Relaxed structures: R-3m RbPrSe2(10-11) on Fd-3m Si(111)

4 cells of RbPrSe2(10-11) on 11 of Si(111), with [2-31-1] along [2-31]; the film is strained by +2.0% and −2.0% in the plane and +0.0% along its normal. The learned potential PET-MAD placed the film on the substrate, for up to three pairs of terminations. DFT then relaxed up to 6 Å on each side of the interface, with the rest of the substrate held and the rest of the film rigid, and the same atoms of each slab alone.

The interface (11 H, 20 Pr, 20 Rb, 40 Se and 176 Si atoms), relaxed in r2SCAN+rVV10:
267
Lattice="-1.9202 9.9774 0 -13.441 -3.3258 0 0 0 57.6" pbc="T T F"
H -13.43 -3.32 6.555
H -11.509 0.006 6.555
H -7.669 0.006 6.555
H -3.829 0.006 6.555
H -13.43 3.332 6.555
H -9.589 3.332 6.555
H -5.749 3.332 6.555
H -1.909 3.332 6.555
H -11.509 6.657 6.555
H -7.669 6.657 6.555
H -3.829 6.657 6.555
Si -13.432 -3.322 8.049
Si -11.512 0.004 8.049
Si -7.672 0.004 8.049
Si -3.832 0.004 8.049
Si -13.432 3.33 8.049
Si -9.592 3.33 8.049
Si -5.752 3.33 8.049
Si -1.911 3.33 8.049
Si -11.512 6.656 8.049
Si -7.672 6.656 8.049
Si -3.832 6.656 8.049
Si -11.513 -2.215 8.805
Si -13.433 1.111 8.805
Si -9.593 1.111 8.805
Si -5.753 1.111 8.805
Si -1.913 1.111 8.805
Si -11.513 4.437 8.805
Si -7.673 4.437 8.805
Si -3.833 4.437 8.805
Si -9.593 7.763 8.805
Si -5.753 7.763 8.805
Si -1.913 7.763 8.805
Si -11.512 -2.214 11.154
Si -13.432 1.112 11.154
Si -9.591 1.112 11.154
Si -5.751 1.112 11.154
Si -1.911 1.112 11.154
Si -11.512 4.438 11.154
Si -7.671 4.438 11.154
Si -3.831 4.438 11.154
Si -9.591 7.764 11.154
Si -5.751 7.764 11.154
Si -1.911 7.764 11.154
Si -13.431 -1.106 11.933
Si -9.591 -1.106 11.933
Si -5.751 -1.106 11.933
Si -11.511 2.22 11.933
Si -7.671 2.22 11.933
Si -3.831 2.22 11.933
Si -13.431 5.546 11.933
Si -9.591 5.546 11.933
Si -5.751 5.546 11.933
Si -1.911 5.546 11.933
Si -3.831 8.872 11.933
Si -13.441 -1.109 14.28
Si -9.601 -1.109 14.28
Si -5.76 -1.109 14.28
Si -11.521 2.217 14.28
Si -7.681 2.217 14.28
Si -3.84 2.217 14.28
Si -13.441 5.543 14.28
Si -9.601 5.543 14.28
Si -5.76 5.543 14.28
Si -1.92 5.543 14.28
Si -3.84 8.869 14.28
Si -11.521 0 15.064
Si -7.681 0 15.064
Si -3.84 0 15.064
Si 0 0 15.064
Si -13.441 3.326 15.064
Si -9.601 3.326 15.064
Si -5.76 3.326 15.064
Si -1.92 3.326 15.064
Si -11.521 6.652 15.064
Si -7.681 6.652 15.064
Si -3.84 6.652 15.064
Si -11.521 0 17.416
Si -7.681 0 17.416
Si -3.84 0 17.416
Si 0 0 17.416
Si -13.441 3.326 17.416
Si -9.601 3.326 17.416
Si -5.76 3.326 17.416
Si -1.92 3.326 17.416
Si -11.521 6.652 17.416
Si -7.681 6.652 17.416
Si -3.84 6.652 17.416
Si -11.521 -2.217 18.2
Si -13.441 1.109 18.2
Si -9.601 1.109 18.2
Si -5.76 1.109 18.2
Si -1.92 1.109 18.2
Si -11.521 4.434 18.2
Si -7.681 4.434 18.2
Si -3.84 4.434 18.2
Si -9.601 7.76 18.2
Si -5.76 7.76 18.2
Si -1.92 7.76 18.2
Si -11.521 -2.217 20.551
Si -13.441 1.109 20.551
Si -9.601 1.109 20.551
Si -5.76 1.109 20.551
Si -1.92 1.109 20.551
Si -11.521 4.434 20.551
Si -7.681 4.434 20.551
Si -3.84 4.434 20.551
Si -9.601 7.76 20.551
Si -5.76 7.76 20.551
Si -1.92 7.76 20.551
Si -13.441 -1.109 21.335
Si -9.601 -1.109 21.335
Si -5.76 -1.109 21.335
Si -11.521 2.217 21.335
Si -7.681 2.217 21.335
Si -3.84 2.217 21.335
Si -13.441 5.543 21.335
Si -9.601 5.543 21.335
Si -5.76 5.543 21.335
Si -1.92 5.543 21.335
Si -3.84 8.869 21.335
Si -13.441 -1.109 23.687
Si -9.601 -1.109 23.687
Si -5.76 -1.109 23.687
Si -11.521 2.217 23.687
Si -7.681 2.217 23.687
Si -3.84 2.217 23.687
Si -13.441 5.543 23.687
Si -9.601 5.543 23.687
Si -5.76 5.543 23.687
Si -1.92 5.543 23.687
Si -3.84 8.869 23.687
Si -11.521 0 24.471
Si -7.681 0 24.471
Si -3.84 0 24.471
Si 0 0 24.471
Si -13.441 3.326 24.471
Si -9.601 3.326 24.471
Si -5.76 3.326 24.471
Si -1.92 3.326 24.471
Si -11.521 6.652 24.471
Si -7.681 6.652 24.471
Si -3.84 6.652 24.471
Si -11.517 0.011 26.829
Si -7.716 -0.023 26.833
Si -3.867 -0.03 26.813
Si -13.437 3.324 26.828
Si -9.568 3.294 26.821
Si -5.765 3.32 26.821
Si -1.916 3.324 26.812
Si -15.332 6.616 26.809
Si -3.848 6.632 26.815
Si -11.506 6.682 26.87
Si -7.698 6.657 26.853
Si -1.913 1.074 27.476
Si -11.541 -2.2 27.648
Si -13.445 1.108 27.606
Si -5.796 1.094 27.589
Si -11.481 4.429 27.559
Si -7.674 4.431 27.615
Si -3.838 4.399 27.634
Si -5.758 7.736 27.626
Si -1.926 7.734 27.611
Si -9.608 1.093 27.677
Si -9.591 7.784 27.748
Si -1.947 1.001 29.801
Si -3.851 2.322 29.874
Si -11.463 4.452 29.914
Si -13.572 1.207 29.954
Si -5.87 1.159 29.968
Si -7.599 4.392 29.957
Si -3.793 4.622 30.039
Si -13.521 5.578 30.031
Si -5.689 7.707 29.977
Si -2.033 7.696 29.978
Si -11.531 -2.089 30.052
Si -9.567 1.065 30.058
Si -9.637 7.882 30.192
Si -13.616 -1.047 30.636
Si -11.552 2.193 30.658
Si -9.48 5.583 30.7
Si -5.605 -1.057 30.793
Si -5.778 5.534 30.948
Si -3.854 8.876 30.902
Si -7.722 2.257 30.99
Si -9.692 -1.067 31.149
Si -1.911 5.603 31.068
Se -0.951 2.302 32.885
Rb -4.39 2.594 32.864
Rb -12.315 5.365 32.931
Se -11.713 2.183 33.011
Se -9.162 5.539 33.049
Se -4.924 -0.841 33.069
Pr -11.649 -0.649 33.898
Pr -8.884 2.661 33.938
Pr -3.461 9.482 33.921
Pr -6.396 6.303 33.961
Se -3.644 6.767 34.956
Se -6.338 3.524 35.139
Se -14.175 6.637 35.079
Se -9.097 0.018 35.16
Rb -13.675 3.375 35.716
Rb -2.852 3.674 35.89
Rb -10.609 6.851 35.922
Rb -5.883 0.259 36.003
Se -12.938 0.271 36.568
Se -2.524 0.395 36.618
Se -10.155 3.635 36.603
Se -7.316 7.018 36.76
Pr -13.144 -2.453 37.75
Pr -10.259 0.878 37.731
Pr -4.525 7.528 37.724
Pr -7.426 4.206 37.765
Se -10.348 -1.959 38.723
Se -7.468 1.366 38.723
Se -4.588 4.692 38.723
Se -1.708 8.018 38.723
Rb -4.054 1.513 39.602
Rb -11.735 4.839 39.602
Rb -1.174 4.839 39.602
Rb -8.854 8.165 39.602
Se -11.208 1.663 40.483
Se -0.647 1.663 40.483
Se -8.327 4.989 40.483
Se -5.447 8.314 40.483
Pr -11.265 -1.165 41.476
Pr -8.384 2.161 41.476
Pr -5.504 5.487 41.476
Pr -2.624 8.813 41.476
Se -8.444 -0.668 42.467
Se -5.564 2.658 42.467
Se -13.244 5.984 42.467
Se -2.683 5.984 42.467
Rb -5.03 -0.521 43.346
Rb -12.71 2.805 43.346
Rb -2.149 2.805 43.346
Rb -9.83 6.131 43.346
Se -12.183 -0.372 44.227
Se -1.622 -0.372 44.227
Se -9.303 2.954 44.227
Se -6.423 6.28 44.227
Pr -9.36 0.127 45.22
Pr -6.48 3.453 45.22
Pr -14.16 6.778 45.22
Pr -3.599 6.778 45.22
Se -6.496 0.582 46.165
Se -14.176 3.908 46.165
Se -3.634 3.901 46.164
Se -11.314 7.227 46.164
Rb -13.588 0.703 47.226
Rb -3.11 0.663 47.21
Rb -10.79 3.989 47.21
Rb -7.828 7.354 47.226
Se -10.16 0.805 48.011
Se -4.4 7.457 48.011
Se -13.138 -2.536 48.066
Se -7.377 4.116 48.066
Pr -10.207 -2.062 48.879
Pr -7.262 1.169 48.911
Pr -14.943 4.494 48.911
Pr -4.447 4.59 48.879
Se -7.595 -1.491 49.999
Se -4.693 1.935 50.025
Se -1.834 5.161 49.999
Se -12.374 5.261 50.025
Rb -1.499 2.005 50.931
Rb -9.18 5.331 50.931

The strained slab of R-3m RbPrSe2(10-11) alone (20 Pr, 20 Rb and 40 Se atoms), relaxed in r2SCAN+rVV10:
80
Lattice="-1.9202 9.9774 0 -13.441 -3.3258 0 0 0 32" pbc="T T F"
Rb -4.639 2.246 6.576
Rb -12.32 5.571 6.575
Se -4.3 -0.907 7.529
Se -1.444 2.336 7.513
Se -11.98 2.418 7.529
Se -9.126 5.662 7.514
Pr -1.733 -0.296 8.707
Pr -12.342 -0.219 8.671
Pr -9.413 3.03 8.708
Pr -6.583 6.434 8.671
Se -6.456 3.479 9.438
Se -14.136 6.804 9.438
Se -9.433 0.145 9.51
Se -3.674 6.796 9.51
Rb -6.041 0.24 10.258
Rb -13.725 3.563 10.257
Rb -3.067 3.616 10.292
Rb -10.75 6.941 10.293
Se -13.119 0.378 11.364
Se -2.536 0.392 11.37
Se -10.217 3.717 11.37
Se -7.359 7.03 11.364
Pr -13.114 -2.497 12.275
Pr -10.253 0.838 12.277
Pr -7.354 4.155 12.275
Pr -4.493 7.489 12.277
Se -10.338 -1.988 13.262
Se -7.457 1.338 13.262
Se -4.577 4.664 13.262
Se -1.697 7.989 13.262
Rb -4.043 1.485 14.141
Rb -11.724 4.81 14.141
Rb -1.163 4.81 14.141
Rb -8.844 8.136 14.141
Se -11.197 1.634 15.022
Se -0.636 1.634 15.022
Se -8.317 4.96 15.022
Se -5.436 8.286 15.022
Pr -11.254 -1.193 16.015
Pr -8.374 2.132 16.015
Pr -5.493 5.458 16.015
Pr -2.613 8.784 16.015
Se -8.433 -0.696 17.006
Se -5.553 2.629 17.006
Se -13.233 5.955 17.006
Se -2.673 5.955 17.006
Rb -5.019 -0.55 17.886
Rb -12.7 2.776 17.886
Rb -2.139 2.776 17.886
Rb -9.819 6.102 17.886
Se -12.172 -0.4 18.766
Se -9.292 2.926 18.766
Se -6.412 6.251 18.766
Se -3.532 9.577 18.766
Pr -9.349 0.098 19.759
Pr -6.469 3.424 19.759
Pr -14.149 6.75 19.759
Pr -3.589 6.75 19.759
Se -6.485 0.553 20.704
Se -14.165 3.879 20.704
Se -3.623 3.873 20.704
Se -11.303 7.198 20.704
Rb -3.099 0.635 21.749
Rb -10.779 3.961 21.749
Rb -13.578 0.674 21.765
Rb -7.817 7.326 21.765
Se -13.127 -2.564 22.605
Se -10.15 0.777 22.55
Se -7.367 4.087 22.605
Se -4.389 7.428 22.55
Pr -10.196 -2.09 23.418
Pr -7.251 1.14 23.45
Pr -14.932 4.466 23.45
Pr -4.436 4.561 23.418
Se -7.584 -1.519 24.538
Se -1.823 5.132 24.538
Se -4.682 1.906 24.564
Se -12.363 5.232 24.564
Rb -1.488 1.976 25.47
Rb -9.169 5.302 25.47
